Relaxed point defects in GaInN2 (C222)

Each is one defect in a periodic cell, named by the atoms that it adds and removes. Nearby atoms may have rearranged, and its site needn't be the most stable one. Unless it was free, the lattice is the bulk crystal's, which may come from another functional.

N in place of one In atom (Ga78In77N157, charge +1, atomic moments summing to 0.7 μB), loosely relaxed in r2SCAN:
312
Lattice="0 0 9.4904 -14.2358 0 0 -7.1179 -30.8288 0" pbc="T T T"
In -16.592 -16.764 0.015
In -9.54 -13.98 0.038
In -11.88 -11.432 0.001
Ga -9.5 -8.927 0.002
Ga -7.118 -6.694 0.001
In -9.366 -19.438 0.086
N -7.424 -16.021 0.292
N -7.958 -17.032 0.818
N -6.29 -15.419 0.874
N -15.502 -29.651 1.1
N -10.757 -29.65 1.1
N -20.247 -29.649 1.099
N -17.695 -23.082 1.093
N -12.962 -23.073 1.101
N -8.215 -23.098 1.097
N -5.994 -20.756 1.089
N -15.503 -20.699 1.107
N -10.748 -20.733 1.113
N -10.711 -15.368 1.13
N -15.359 -10.135 1.101
N -10.613 -10.11 1.106
N -5.85 -10.093 1.118
N -13.147 -7.76 1.096
N -3.642 -7.751 1.1
N -8.395 -7.75 1.102
N -10.593 -1.192 1.1
N -5.847 -1.192 1.101
N -1.102 -1.19 1.1
N -17.827 -18.062 1.181
N -13.063 -18.058 1.202
N -15.393 -15.435 1.211
N -13.043 -12.78 1.193
N -3.602 -12.797 1.187
N -8.313 -12.701 1.196
N -17.871 -27.552 1.265
N -13.13 -27.551 1.267
N -8.384 -27.549 1.266
N -15.331 -25.18 1.266
N -10.595 -25.18 1.268
N -5.838 -25.184 1.263
N -15.506 -5.657 1.268
N -10.766 -5.659 1.267
N -6.015 -5.655 1.268
N -12.967 -3.289 1.267
N -8.222 -3.291 1.267
N -3.474 -3.289 1.267
In -7.212 -19.446 2.239
In -4.987 -16.798 2.154
In -9.495 -16.606 2.345
Ga -16.604 -28.603 2.371
Ga -11.862 -28.602 2.369
Ga -7.113 -28.599 2.369
Ga -18.972 -26.368 2.368
Ga -14.233 -26.369 2.371
Ga -9.49 -26.369 2.369
Ga -16.597 -24.133 2.368
Ga -11.867 -24.136 2.372
Ga -7.112 -24.147 2.368
In -18.97 -21.924 2.374
In -14.227 -21.887 2.371
In -9.495 -21.939 2.375
In -16.62 -19.38 2.375
In -11.838 -19.385 2.353
In -14.198 -16.735 2.434
In -16.657 -14.145 2.352
In -11.88 -14.086 2.406
In -7.177 -14.007 2.404
In -14.258 -11.459 2.37
In -9.519 -11.401 2.404
In -4.745 -11.424 2.37
In -11.882 -8.92 2.376
In -7.12 -8.904 2.381
In -2.373 -8.924 2.369
Ga -14.242 -6.7 2.371
Ga -9.498 -6.695 2.373
Ga -4.743 -6.693 2.37
Ga -11.866 -4.469 2.37
Ga -7.118 -4.467 2.371
Ga -2.372 -4.467 2.37
Ga -14.236 -2.235 2.37
Ga -9.49 -2.236 2.37
Ga -4.743 -2.235 2.371
In -11.861 -0.004 2.37
In -7.116 -0.005 2.371
In -2.37 -0.002 2.371
N -6.068 -18.097 3.443
N -3.767 -15.472 3.389
N -15.334 -27.553 3.473
N -10.593 -27.551 3.472
N -20.078 -27.549 3.471
N -17.865 -25.182 3.468
N -13.134 -25.179 3.474
N -8.387 -25.185 3.472
N -10.546 -18.045 3.472
N -15.458 -12.814 3.527
N -12.97 -5.659 3.472
N -8.224 -5.656 3.473
N -3.474 -5.656 3.474
N -10.761 -3.29 3.472
N -6.014 -3.289 3.474
N -1.269 -3.289 3.473
N -17.708 -29.651 3.639
N -12.963 -29.652 3.639
N -8.217 -29.648 3.639
N -15.499 -23.066 3.638
N -6.009 -23.101 3.637
N -17.73 -20.704 3.634
N -12.951 -20.688 3.635
N -8.228 -20.741 3.631
N -15.425 -18.051 3.569
N -12.957 -15.449 3.647
N -8.289 -15.372 3.576
N -10.664 -12.783 3.584
N -5.94 -12.757 3.551
N -13.139 -10.136 3.632
N -3.633 -10.121 3.64
N -15.338 -7.761 3.643
N -10.599 -7.755 3.641
N -5.843 -7.744 3.645
N -13.131 -1.19 3.639
N -8.386 -1.193 3.64
N -3.64 -1.19 3.64
N -10.77 -23.087 3.653
N -8.379 -10.107 3.653
In -16.759 -16.76 4.648
Ga -18.977 -28.6 4.742
Ga -14.232 -28.603 4.742
Ga -9.488 -28.6 4.743
In -16.6 -26.369 4.742
In -11.864 -26.369 4.741
In -7.113 -26.369 4.74
Ga -18.967 -24.142 4.741
Ga -14.232 -24.126 4.742
Ga -9.493 -24.145 4.743
Ga -16.604 -21.877 4.738
Ga -11.857 -21.878 4.747
Ga -7.11 -21.919 4.735
In -4.822 -19.386 4.687
In -7.133 -16.766 4.746
In -14.253 -14.113 4.739
In -4.773 -14.124 4.726
In -16.612 -11.467 4.736
Ga -14.243 -8.952 4.743
Ga -9.498 -8.929 4.749
Ga -4.742 -8.931 4.739
Ga -11.87 -6.698 4.743
Ga -7.118 -6.69 4.744
Ga -2.373 -6.698 4.743
In -14.237 -4.466 4.742
In -9.493 -4.466 4.744
In -4.744 -4.465 4.743
Ga -11.863 -2.236 4.743
Ga -7.118 -2.236 4.744
Ga -2.371 -2.234 4.742
Ga -14.233 -0.003 4.742
Ga -9.488 -0.006 4.743
Ga -4.743 -0.005 4.743
In -14.21 -19.367 4.756
In -9.436 -19.396 4.755
In -11.703 -16.76 4.821
In -9.478 -14.078 4.815
In -11.88 -11.45 4.756
In -7.119 -11.429 4.764
N -15.502 -29.652 5.845
N -20.247 -29.649 5.845
N -10.757 -29.65 5.845
N -17.693 -23.083 5.833
N -12.961 -23.065 5.845
N -8.217 -23.096 5.839
N -15.495 -20.691 5.841
N -6.014 -20.745 5.823
N -15.514 -15.451 5.84
N -15.349 -10.139 5.848
N -10.611 -10.114 5.846
N -5.855 -10.097 5.846
N -13.143 -7.759 5.84
N -3.642 -7.754 5.845
N -8.396 -7.744 5.843
N -10.593 -1.192 5.846
N -5.847 -1.192 5.846
N -1.102 -1.189 5.845
N -10.737 -20.694 5.85
N -12.972 -18.055 5.949
N -17.902 -18.045 5.901
N -13.046 -12.806 5.939
N -3.576 -12.801 5.918
N -17.871 -27.551 6.011
N -13.13 -27.552 6.012
N -8.384 -27.55 6.011
N -15.329 -25.178 6.009
N -10.596 -25.184 6.014
N -5.839 -25.185 6.009
N -8.289 -18.063 5.982
N -5.955 -15.437 5.951
N -8.272 -12.773 5.997
N -15.506 -5.658 6.012
N -10.766 -5.658 6.012
N -6.014 -5.655 6.015
N -12.967 -3.289 6.012
N -8.221 -3.291 6.013
N -3.474 -3.288 6.013
N -10.491 -15.471 6.103
In -14.277 -16.744 7.037
Ga -16.604 -28.602 7.116
Ga -11.862 -28.602 7.115
Ga -7.113 -28.6 7.114
Ga -18.972 -26.369 7.114
Ga -14.232 -26.368 7.114
Ga -9.49 -26.37 7.114
Ga -16.597 -24.133 7.112
Ga -11.865 -24.134 7.113
Ga -7.111 -24.146 7.112
In -18.972 -21.915 7.1
In -14.236 -21.887 7.113
In -9.488 -21.921 7.107
In -16.665 -19.372 7.066
In -7.06 -19.415 7.147
In -16.638 -14.141 7.104
In -11.858 -14.138 7.114
In -7.035 -14.066 7.145
In -14.249 -11.468 7.118
In -9.492 -11.41 7.116
In -4.719 -11.408 7.085
In -11.876 -8.921 7.117
In -7.117 -8.899 7.113
In -2.364 -8.923 7.111
Ga -14.238 -6.699 7.115
Ga -9.498 -6.694 7.118
Ga -4.741 -6.695 7.115
Ga -11.866 -4.468 7.116
Ga -7.118 -4.468 7.118
Ga -2.372 -4.468 7.115
Ga -14.236 -2.235 7.115
Ga -9.49 -2.236 7.115
Ga -4.743 -2.235 7.116
In -11.861 -0.004 7.115
In -7.116 -0.005 7.116
In -2.37 -0.002 7.115
In -11.796 -19.383 7.169
In -4.852 -16.8 7.228
In -9.277 -16.791 7.358
N -15.333 -27.552 8.217
N -10.591 -27.552 8.218
N -20.078 -27.55 8.217
N -17.864 -25.182 8.213
N -13.129 -25.181 8.217
N -8.387 -25.183 8.216
N -12.97 -5.658 8.217
N -8.223 -5.658 8.22
N -3.474 -5.656 8.219
N -10.761 -3.29 8.218
N -6.014 -3.289 8.219
N -1.269 -3.289 8.218
N -15.434 -18.06 8.251
N -13.085 -15.442 8.271
N -3.589 -15.437 8.338
N -15.456 -12.802 8.286
N -10.697 -12.756 8.264
N -5.93 -12.685 8.288
N -17.708 -29.651 8.384
N -12.963 -29.651 8.385
N -8.217 -29.649 8.384
N -15.491 -23.079 8.384
N -10.764 -23.081 8.383
N -6.002 -23.098 8.374
N -8.208 -20.755 8.371
N -17.691 -20.737 8.359
N -12.963 -20.697 8.384
N -10.572 -18.093 8.422
N -5.973 -18.124 8.365
N -13.142 -10.128 8.372
N -8.39 -10.089 8.376
N -3.63 -10.11 8.382
N -15.337 -7.756 8.388
N -10.602 -7.753 8.387
N -5.843 -7.748 8.39
N -13.131 -1.191 8.384
N -8.386 -1.192 8.385
N -3.64 -1.19 8.385
N -8.008 -15.411 8.65
In -4.748 -19.416 9.449
In -4.772 -14.05 9.415
Ga -18.977 -28.601 9.487
Ga -14.232 -28.602 9.487
Ga -9.487 -28.601 9.488
In -16.6 -26.369 9.487
In -11.861 -26.369 9.486
In -7.113 -26.368 9.485
Ga -18.966 -24.14 9.484
Ga -14.23 -24.134 9.487
Ga -9.492 -24.14 9.485
Ga -16.595 -21.891 9.48
Ga -11.864 -21.893 9.483
Ga -7.103 -21.932 9.48
In -14.255 -19.377 9.473
In -11.894 -16.761 9.469
In -14.242 -14.103 9.486
In -16.626 -11.462 9.484
In -7.118 -11.384 9.488
Ga -14.247 -8.95 9.487
Ga -4.74 -8.931 9.489
Ga -11.872 -6.698 9.489
Ga -2.372 -6.698 9.489
In -14.237 -4.466 9.488
In -9.493 -4.467 9.489
In -4.744 -4.465 9.488
Ga -11.863 -2.236 9.489
Ga -7.118 -2.236 9.489
Ga -2.371 -2.234 9.487
Ga -14.233 -0.004 9.488
Ga -9.488 -0.006 9.488
Ga -4.743 -0.005 9.489

Ga in place of one N atom (Ga79In78N155, charge +4), relaxed in r2SCAN:
312
Lattice="0 0 9.4904 -14.2358 0 0 -7.1179 -30.8288 0" pbc="T T T"
Ga -18.984 -28.604 0
Ga -14.237 -28.604 0.001
Ga -9.494 -28.604 0.001
In -16.61 -26.387 -0.001
In -11.865 -26.386 0.001
In -7.121 -26.387 0.001
Ga -14.236 -24.161 -0.001
Ga -9.493 -24.161 0.002
Ga -11.867 -21.927 0.002
Ga -7.12 -21.937 0
In -16.54 -16.795 0.008
In -11.914 -11.387 0.006
Ga -14.231 -8.89 0
Ga -4.732 -8.884 0.004
Ga -7.12 -6.657 0.002
Ga -2.37 -6.661 0.004
In -14.238 -4.435 0.002
In -4.747 -4.434 0.004
Ga -11.866 -2.22 0.001
Ga -7.121 -2.219 0
Ga -2.375 -2.219 0.001
Ga -9.493 0.002 0.001
Ga -4.748 0.002 0.001
Ga -0.002 0.002 0.001
Ga -7.004 -14.179 0.105
N -20.253 -29.645 1.103
N -15.508 -29.645 1.103
N -10.763 -29.645 1.104
N -17.706 -23.096 1.094
N -12.964 -23.094 1.1
N -8.22 -23.092 1.104
N -15.501 -20.741 1.097
N -10.762 -20.74 1.125
N -6.006 -20.741 1.101
N -8.211 -12.898 1.088
N -15.324 -10.073 1.129
N -10.587 -10.114 1.089
N -5.84 -10.075 1.13
N -13.128 -7.733 1.099
N -8.397 -7.734 1.092
N -3.641 -7.734 1.108
N -10.596 -1.184 1.104
N -5.851 -1.184 1.104
N -1.106 -1.182 1.105
N -17.798 -18.082 1.16
N -13.068 -18.093 1.205
N -8.335 -18.096 1.23
N -10.743 -15.455 1.197
N -15.4 -15.422 1.183
N -13.057 -12.755 1.201
N -3.474 -12.7 1.239
N -17.881 -27.552 1.27
N -13.135 -27.552 1.271
N -8.391 -27.552 1.272
N -15.339 -25.187 1.268
N -10.596 -25.185 1.272
N -5.85 -25.185 1.269
N -15.503 -5.643 1.274
N -10.762 -5.64 1.267
N -6.016 -5.645 1.276
N -12.968 -3.277 1.272
N -8.222 -3.278 1.27
N -3.476 -3.278 1.273
In -18.984 -30.826 2.374
In -14.238 -30.824 2.373
In -9.493 -30.824 2.375
Ga -16.612 -28.605 2.373
Ga -11.866 -28.604 2.373
Ga -7.12 -28.604 2.373
Ga -18.983 -26.381 2.372
Ga -14.237 -26.381 2.373
Ga -9.494 -26.381 2.374
Ga -16.606 -24.161 2.371
Ga -11.866 -24.16 2.375
Ga -7.122 -24.163 2.373
In -18.978 -21.965 2.372
In -14.232 -21.951 2.373
In -9.499 -21.96 2.381
In -7.129 -19.483 2.377
In -16.588 -19.449 2.373
In -11.865 -19.426 2.386
In -4.682 -16.85 2.413
In -14.213 -16.756 2.391
In -9.529 -16.755 2.369
In -16.538 -14.094 2.385
In -11.924 -14.102 2.387
In -14.244 -11.407 2.392
In -9.497 -11.403 2.353
In -4.721 -11.377 2.377
In -11.865 -8.881 2.369
In -2.365 -8.868 2.386
In -7.119 -8.837 2.379
Ga -14.231 -6.665 2.376
Ga -9.499 -6.661 2.371
Ga -4.741 -6.662 2.378
Ga -11.865 -4.442 2.373
Ga -7.12 -4.442 2.374
Ga -2.372 -4.444 2.375
Ga -14.239 -2.219 2.373
Ga -9.492 -2.219 2.373
Ga -4.747 -2.219 2.374
In -7.165 -14.03 2.691
N -20.086 -27.551 3.475
N -15.34 -27.553 3.475
N -10.596 -27.551 3.476
N -17.879 -25.186 3.472
N -13.135 -25.186 3.476
N -8.39 -25.186 3.477
N -15.416 -18.083 3.536
N -5.943 -18.094 3.521
N -3.583 -15.422 3.49
N -10.674 -12.76 3.489
N -12.966 -5.64 3.477
N -8.224 -5.644 3.474
N -3.476 -5.643 3.481
N -10.763 -3.276 3.475
N -6.018 -3.278 3.477
N -1.272 -3.277 3.477
N -17.714 -29.646 3.643
N -12.968 -29.646 3.643
N -8.223 -29.644 3.644
N -15.508 -23.093 3.642
N -6.02 -23.096 3.645
N -17.718 -20.737 3.627
N -12.972 -20.735 3.639
N -10.658 -18.076 3.567
N -8.34 -15.452 3.613
N -13.034 -15.434 3.605
N -15.44 -12.749 3.581
N -5.885 -12.711 3.611
N -13.124 -10.093 3.633
N -8.38 -10.1 3.599
N -10.593 -7.738 3.638
N -13.136 -1.184 3.643
N -8.39 -1.183 3.643
N -3.645 -1.183 3.644
N -10.769 -23.095 3.653
N -8.239 -20.739 3.657
N -3.633 -10.092 3.655
N -15.331 -7.73 3.653
N -5.841 -7.736 3.661
Ga -18.983 -28.604 4.745
Ga -14.237 -28.604 4.746
Ga -9.494 -28.604 4.746
In -16.61 -26.387 4.744
In -11.866 -26.385 4.746
In -7.12 -26.387 4.746
Ga -18.979 -24.163 4.743
Ga -14.236 -24.159 4.746
Ga -9.495 -24.163 4.747
Ga -16.602 -21.927 4.743
Ga -11.865 -21.92 4.749
Ga -7.122 -21.938 4.746
In -14.23 -19.426 4.745
In -4.734 -19.45 4.747
In -16.605 -16.788 4.72
In -7.118 -16.825 4.746
In -14.229 -14.075 4.737
In -4.656 -14.074 4.74
In -11.857 -11.403 4.72
Ga -14.234 -8.904 4.746
Ga -9.501 -8.903 4.735
Ga -11.867 -6.666 4.743
Ga -7.119 -6.656 4.746
Ga -2.37 -6.663 4.75
In -14.237 -4.437 4.747
In -9.494 -4.435 4.745
In -4.746 -4.434 4.748
Ga -11.867 -2.22 4.747
Ga -7.121 -2.22 4.746
Ga -2.374 -2.219 4.746
Ga -9.493 0.002 4.746
Ga -4.748 0.002 4.746
Ga -0.003 0.003 4.746
In -9.495 -19.425 4.763
In -11.848 -16.782 4.774
In -9.591 -14.069 4.752
In -16.609 -11.401 4.767
In -7.122 -11.339 4.754
Ga -4.734 -8.897 4.756
N -20.253 -29.645 5.849
N -15.508 -29.645 5.848
N -10.763 -29.646 5.849
N -17.704 -23.097 5.838
N -12.962 -23.092 5.846
N -8.219 -23.096 5.848
N -15.497 -20.735 5.845
N -6.005 -20.741 5.846
N -10.598 -10.098 5.837
N -13.138 -7.735 5.843
N -8.398 -7.735 5.83
N -10.597 -1.183 5.849
N -5.851 -1.184 5.849
N -1.106 -1.182 5.85
N -10.753 -20.731 5.863
N -17.808 -18.076 5.918
N -13.052 -18.081 5.945
N -5.883 -15.452 5.852
N -15.436 -15.431 5.878
N -13.037 -12.747 5.904
N -8.337 -12.723 5.872
N -15.346 -10.091 5.859
N -5.855 -10.094 5.891
N -3.645 -7.735 5.855
N -17.881 -27.552 6.015
N -13.135 -27.552 6.016
N -8.391 -27.551 6.017
N -15.338 -25.188 6.013
N -10.596 -25.186 6.017
N -5.849 -25.185 6.015
N -8.299 -18.066 5.986
N -10.653 -15.419 5.984
N -3.563 -12.76 5.992
N -15.506 -5.642 6.019
N -10.764 -5.643 6.012
N -6.016 -5.643 6.019
N -12.968 -3.277 6.017
N -8.222 -3.278 6.016
N -3.476 -3.277 6.018
In -7.117 -14.095 6.836
In -18.984 -30.825 7.119
In -14.238 -30.824 7.118
In -9.493 -30.824 7.12
Ga -16.611 -28.605 7.119
Ga -11.866 -28.605 7.118
Ga -7.12 -28.603 7.118
Ga -18.982 -26.381 7.117
Ga -14.237 -26.382 7.118
Ga -9.494 -26.381 7.119
Ga -16.604 -24.162 7.115
Ga -11.865 -24.159 7.119
Ga -7.121 -24.164 7.119
In -18.977 -21.968 7.112
In -9.497 -21.959 7.118
In -14.232 -21.945 7.116
In -7.117 -19.468 7.113
In -16.603 -19.432 7.102
In -11.86 -19.422 7.121
In -14.248 -16.758 7.091
In -4.717 -16.753 7.102
In -9.483 -16.748 7.144
In -16.532 -14.093 7.082
In -11.926 -14.092 7.095
In -14.22 -11.403 7.096
In -9.513 -11.398 7.11
In -4.74 -11.4 7.128
In -11.867 -8.878 7.108
In -2.369 -8.875 7.12
In -7.121 -8.834 7.114
Ga -14.236 -6.666 7.118
Ga -9.5 -6.663 7.113
Ga -4.742 -6.659 7.121
Ga -11.867 -4.444 7.118
Ga -7.121 -4.443 7.119
Ga -2.374 -4.443 7.12
Ga -14.239 -2.219 7.118
Ga -9.493 -2.219 7.118
Ga -4.748 -2.219 7.12
N -20.085 -27.55 8.22
N -15.34 -27.552 8.22
N -10.596 -27.552 8.221
N -17.878 -25.185 8.217
N -13.133 -25.187 8.221
N -8.39 -25.187 8.223
N -12.97 -5.641 8.221
N -8.224 -5.647 8.217
N -3.477 -5.64 8.226
N -10.764 -3.277 8.22
N -6.018 -3.278 8.222
N -1.273 -3.276 8.222
N -15.405 -18.09 8.276
N -10.647 -18.057 8.315
N -5.877 -18.094 8.273
N -17.74 -15.451 8.293
N -13.073 -15.422 8.295
N -15.418 -12.753 8.289
N -10.749 -12.718 8.255
N -17.714 -29.645 8.389
N -12.968 -29.645 8.388
N -8.223 -29.645 8.389
N -15.503 -23.095 8.385
N -10.765 -23.093 8.396
N -6.02 -23.095 8.388
N -17.705 -20.748 8.36
N -12.962 -20.731 8.381
N -8.229 -20.735 8.39
N -8.18 -15.28 8.42
N -6.044 -12.897 8.377
N -13.139 -10.083 8.371
N -8.403 -10.075 8.352
N -3.649 -10.113 8.397
N -15.341 -7.734 8.395
N -10.599 -7.734 8.384
N -5.842 -7.732 8.4
N -13.135 -1.184 8.389
N -8.39 -1.183 8.388
N -3.645 -1.183 8.389
In -4.407 -13.988 9.431
Ga -18.979 -24.162 9.489
Ga -16.603 -21.935 9.483
In -9.521 -19.46 9.489
In -4.717 -19.474 9.484
In -14.233 -19.437 9.485
In -7.141 -16.97 9.464
In -11.924 -16.798 9.473
In -14.231 -14.074 9.486
In -9.77 -14.072 9.482
In -16.536 -11.36 9.477
In -7.124 -11.261 9.486
Ga -9.507 -8.885 9.485
Ga -11.867 -6.66 9.489
In -9.493 -4.435 9.489

Ga in place of one N atom (Ga79In78N155, charge +3, atomic moments summing to 0.7 μB), loosely relaxed in r2SCAN:
312
Lattice="0 0 9.4904 -14.2358 0 0 -7.1179 -30.8288 0" pbc="T T T"
Ga -18.983 -28.602 0
Ga -14.237 -28.602 0.001
Ga -9.493 -28.602 0.002
In -16.609 -26.381 0.001
In -11.864 -26.38 0.002
In -7.12 -26.381 0.002
Ga -18.979 -24.156 0.001
Ga -14.233 -24.155 0.001
Ga -9.493 -24.153 0.003
Ga -11.866 -21.918 0.004
Ga -7.118 -21.926 0.001
In -14.238 -19.429 -0.001
In -16.556 -16.8 0.032
In -11.91 -11.398 0.003
Ga -4.728 -8.89 0
Ga -7.12 -6.665 0.001
Ga -2.369 -6.668 0.002
In -14.239 -4.439 0.001
In -4.747 -4.44 0.003
Ga -11.866 -2.222 0.001
Ga -7.121 -2.222 0
Ga -2.375 -2.221 0.001
Ga -9.493 0.002 0.001
Ga -4.748 0.002 0.002
Ga -0.002 0.003 0.001
In -6.982 -16.944 0.136
Ga -7.004 -14.084 0.099
N -20.252 -29.645 1.104
N -15.508 -29.646 1.103
N -10.762 -29.647 1.104
N -17.704 -23.095 1.097
N -12.962 -23.094 1.101
N -8.221 -23.09 1.105
N -15.495 -20.743 1.104
N -10.761 -20.736 1.122
N -6.004 -20.74 1.104
N -8.255 -12.836 1.086
N -15.326 -10.08 1.123
N -10.597 -10.108 1.088
N -5.836 -10.069 1.133
N -13.132 -7.734 1.097
N -8.399 -7.735 1.092
N -3.638 -7.735 1.106
N -10.596 -1.184 1.103
N -5.851 -1.185 1.104
N -1.106 -1.183 1.104
N -17.78 -18.104 1.183
N -13.065 -18.089 1.206
N -8.34 -18.116 1.225
N -10.749 -15.458 1.193
N -15.39 -15.426 1.191
N -13.056 -12.762 1.197
N -3.466 -12.695 1.237
N -17.88 -27.552 1.27
N -13.134 -27.552 1.271
N -8.39 -27.552 1.272
N -15.337 -25.188 1.269
N -10.595 -25.185 1.273
N -5.849 -25.185 1.271
N -15.504 -5.643 1.272
N -10.764 -5.641 1.266
N -6.016 -5.646 1.273
N -12.969 -3.277 1.271
N -8.223 -3.279 1.269
N -3.476 -3.278 1.273
In -4.829 -16.818 2.274
In -9.501 -11.407 2.35
In -18.983 -30.825 2.374
In -14.238 -30.825 2.374
In -9.493 -30.824 2.375
Ga -16.611 -28.602 2.374
Ga -11.865 -28.602 2.373
Ga -7.119 -28.601 2.374
Ga -18.981 -26.377 2.372
Ga -14.236 -26.378 2.374
Ga -9.493 -26.378 2.375
Ga -16.604 -24.154 2.372
Ga -11.864 -24.154 2.376
Ga -7.121 -24.155 2.374
In -18.975 -21.952 2.374
In -14.229 -21.941 2.376
In -9.499 -21.949 2.382
In -7.127 -19.477 2.389
In -16.589 -19.442 2.38
In -11.857 -19.417 2.387
In -14.205 -16.756 2.406
In -9.516 -16.761 2.354
In -16.559 -14.117 2.387
In -11.924 -14.109 2.391
In -14.249 -11.423 2.386
In -4.721 -11.387 2.378
In -11.871 -8.891 2.368
In -2.364 -8.881 2.382
In -7.121 -8.846 2.382
Ga -14.234 -6.671 2.375
Ga -9.502 -6.667 2.37
Ga -4.741 -6.668 2.375
Ga -11.866 -4.446 2.372
Ga -7.121 -4.446 2.372
Ga -2.373 -4.448 2.374
Ga -14.239 -2.221 2.373
Ga -9.493 -2.221 2.372
Ga -4.747 -2.222 2.374
In -7.133 -14.03 2.645
N -3.639 -15.453 3.438
N -20.085 -27.55 3.476
N -15.34 -27.553 3.476
N -10.595 -27.552 3.477
N -17.877 -25.186 3.473
N -13.134 -25.187 3.477
N -8.39 -25.186 3.477
N -15.412 -18.081 3.546
N -5.925 -18.122 3.545
N -10.677 -12.764 3.493
N -12.968 -5.641 3.475
N -8.226 -5.643 3.471
N -3.475 -5.644 3.479
N -10.764 -3.276 3.474
N -6.018 -3.279 3.476
N -1.272 -3.277 3.476
N -17.713 -29.646 3.644
N -12.968 -29.647 3.644
N -8.222 -29.645 3.644
N -15.503 -23.095 3.644
N -6.019 -23.096 3.645
N -17.711 -20.742 3.637
N -12.968 -20.728 3.641
N -10.653 -18.068 3.569
N -13.022 -15.437 3.625
N -8.316 -15.445 3.584
N -15.444 -12.763 3.574
N -5.887 -12.707 3.617
N -13.129 -10.103 3.63
N -8.386 -10.099 3.602
N -10.598 -7.74 3.636
N -13.136 -1.183 3.643
N -8.39 -1.185 3.642
N -3.645 -1.184 3.644
N -10.768 -23.094 3.654
N -8.243 -20.744 3.663
N -3.631 -10.093 3.653
N -15.332 -7.734 3.65
N -5.841 -7.732 3.656
Ga -18.983 -28.602 4.745
Ga -14.237 -28.602 4.746
Ga -9.493 -28.602 4.747
In -16.608 -26.38 4.745
In -11.865 -26.381 4.747
In -7.119 -26.38 4.747
Ga -18.978 -24.156 4.744
Ga -14.233 -24.153 4.747
Ga -9.494 -24.157 4.747
Ga -16.599 -21.923 4.746
In -14.228 -19.416 4.749
In -16.66 -16.788 4.677
In -7.102 -16.829 4.732
In -14.243 -14.089 4.745
In -9.57 -14.082 4.735
In -4.657 -14.096 4.726
In -11.861 -11.417 4.719
Ga -14.236 -8.916 4.744
Ga -9.505 -8.909 4.734
Ga -11.87 -6.672 4.742
Ga -7.121 -6.66 4.743
Ga -2.37 -6.67 4.748
In -14.238 -4.442 4.746
In -9.495 -4.44 4.744
In -4.746 -4.44 4.747
Ga -11.867 -2.221 4.746
Ga -7.121 -2.222 4.745
Ga -2.374 -2.221 4.746
Ga -9.493 0.002 4.746
Ga -4.748 0.002 4.747
Ga -0.002 0.003 4.746
Ga -11.863 -21.911 4.751
Ga -7.12 -21.933 4.751
In -9.487 -19.413 4.769
In -4.733 -19.446 4.754
In -11.821 -16.778 4.798
In -16.611 -11.416 4.762
In -7.126 -11.349 4.754
Ga -4.735 -8.902 4.751
N -20.252 -29.645 5.849
N -15.508 -29.646 5.848
N -10.762 -29.646 5.849
N -17.702 -23.099 5.84
N -12.961 -23.09 5.848
N -8.22 -23.1 5.85
N -15.493 -20.732 5.849
N -10.604 -10.102 5.835
N -13.14 -7.738 5.841
N -8.403 -7.731 5.826
N -10.596 -1.184 5.849
N -5.852 -1.185 5.849
N -1.106 -1.182 5.849
N -10.752 -20.725 5.864
N -6.006 -20.748 5.853
N -17.807 -18.073 5.93
N -13.05 -18.073 5.95
N -5.884 -15.455 5.859
N -15.475 -15.439 5.864
N -13.039 -12.758 5.904
N -8.34 -12.73 5.871
N -15.347 -10.1 5.855
N -5.857 -10.085 5.878
N -3.644 -7.735 5.852
N -17.88 -27.552 6.015
N -13.134 -27.553 6.016
N -8.39 -27.551 6.017
N -15.336 -25.189 6.014
N -10.595 -25.187 6.018
N -5.848 -25.185 6.016
N -8.293 -18.058 5.984
N -10.609 -15.425 6.003
N -3.566 -12.768 5.978
N -15.506 -5.642 6.017
N -10.767 -5.642 6.01
N -6.017 -5.644 6.017
N -12.969 -3.277 6.016
N -8.223 -3.28 6.015
N -3.477 -3.278 6.017
In -7.115 -14.1 6.844
In -18.984 -30.825 7.119
In -14.238 -30.824 7.119
In -9.493 -30.824 7.12
Ga -16.611 -28.602 7.119
Ga -11.865 -28.603 7.119
Ga -7.119 -28.601 7.119
Ga -18.981 -26.377 7.118
Ga -14.235 -26.379 7.119
Ga -9.493 -26.378 7.12
Ga -16.602 -24.156 7.116
Ga -11.864 -24.153 7.121
Ga -7.12 -24.158 7.121
In -18.976 -21.96 7.115
In -14.229 -21.935 7.119
In -9.495 -21.95 7.118
In -7.112 -19.455 7.118
In -16.603 -19.423 7.105
In -11.855 -19.41 7.125
In -14.274 -16.754 7.076
In -4.728 -16.759 7.121
In -16.56 -14.105 7.093
In -11.912 -14.105 7.086
In -14.222 -11.418 7.095
In -9.514 -11.409 7.105
In -4.746 -11.404 7.114
In -11.87 -8.889 7.106
In -2.369 -8.886 7.116
In -7.123 -8.837 7.103
Ga -14.237 -6.673 7.116
Ga -9.504 -6.667 7.111
Ga -4.741 -6.666 7.119
Ga -11.869 -4.447 7.117
Ga -7.121 -4.447 7.118
Ga -2.373 -4.446 7.119
Ga -14.239 -2.221 7.118
Ga -9.493 -2.221 7.117
Ga -4.748 -2.222 7.119
In -9.42 -16.739 7.196
N -20.085 -27.55 8.221
N -15.34 -27.553 8.221
N -10.595 -27.553 8.222
N -17.876 -25.185 8.219
N -13.132 -25.188 8.222
N -8.39 -25.187 8.225
N -12.973 -5.64 8.219
N -8.226 -5.648 8.216
N -3.476 -5.642 8.225
N -10.764 -3.278 8.219
N -6.018 -3.28 8.222
N -1.273 -3.276 8.221
N -15.409 -18.083 8.283
N -10.642 -18.05 8.311
N -5.884 -18.113 8.273
N -17.761 -15.442 8.323
N -13.08 -15.425 8.278
N -15.422 -12.762 8.283
N -6.05 -12.825 8.322
N -10.748 -12.727 8.252
N -8.419 -10.057 8.337
N -17.713 -29.646 8.389
N -12.968 -29.647 8.389
N -8.222 -29.645 8.389
N -15.499 -23.097 8.386
N -10.765 -23.092 8.396
N -6.019 -23.097 8.392
N -17.698 -20.753 8.361
N -12.961 -20.724 8.384
N -8.229 -20.738 8.387
N -13.141 -10.091 8.369
N -3.648 -10.113 8.388
N -15.341 -7.738 8.392
N -10.607 -7.73 8.38
N -5.843 -7.734 8.396
N -13.136 -1.184 8.388
N -8.39 -1.184 8.387
N -3.645 -1.184 8.389
N -8.124 -15.288 8.479
Ga -16.597 -21.929 9.486
In -4.706 -19.467 9.486
In -9.51 -19.447 9.489
In -11.929 -16.796 9.462
In -14.234 -14.083 9.482
In -9.759 -14.079 9.484
In -4.458 -13.986 9.464
In -16.541 -11.371 9.469
In -7.133 -11.229 9.475
Ga -14.232 -8.9 9.489
Ga -9.517 -8.884 9.483
Ga -11.871 -6.665 9.487
In -9.494 -4.441 9.488
